Relaxed surfaces of KIr2B2 (I4/mmm)

Miller indices refer to the conventional cell with roughly a = 3.9 Å, c = 11.6 Å. A slab's termination, or an adsorbate's site, needn't be the most stable one. Unless it was free, the lattice is the bulk crystal's, which may come from another functional.

A (001) slab (12 B, 12 Ir and 6 K atoms), relaxed in r2SCAN:
30
Lattice="5.5779 0 0 0 5.5779 0 0 0 33.1189" pbc="T T F"
K 0 0 8.038
B 2.789 0 10.035
B 0 2.789 10.035
Ir 1.398 1.398 10.704
Ir 4.18 1.398 10.704
Ir 1.398 4.18 10.704
Ir 4.18 4.18 10.704
B 0 0 11.371
B 2.789 2.789 11.383
K 2.789 0 13.629
K 0 2.789 13.629
B 0 0 15.887
B 2.789 2.789 15.887
Ir 1.395 1.394 16.559
Ir 4.183 1.394 16.559
Ir 1.395 4.183 16.559
Ir 4.183 4.183 16.559
B 2.789 0 17.232
B 0 2.789 17.232
K 0 0 19.49
K 2.789 2.789 19.49
B 2.789 0 21.735
B 0 2.789 21.748
Ir 1.398 1.391 22.415
Ir 4.18 1.391 22.415
Ir 1.398 4.187 22.415
Ir 4.18 4.187 22.415
B 0 0 23.084
B 2.789 2.789 23.083
K 0 2.789 25.081

A (001) slab (6 B, 6 Ir and 3 K atoms), relaxed in r2SCAN with the first 5 atoms held:
15
Lattice="3.9442 0 0 0 3.9442 0 0 0 30.8629" pbc="T T F"
B 1.972 1.972 13.633
Ir 1.972 0 14.304
Ir 0 1.972 14.304
B 0 0 14.974
K 1.972 1.972 17.23
B 0 0 7.836
Ir 1.972 0 8.479
Ir 0 1.972 8.479
B 1.972 1.972 9.12
K 0 0 11.376
B 0 0 19.472
Ir 1.972 0 20.152
Ir 0 1.972 20.152
B 1.972 1.972 20.848
K 0 0 22.897
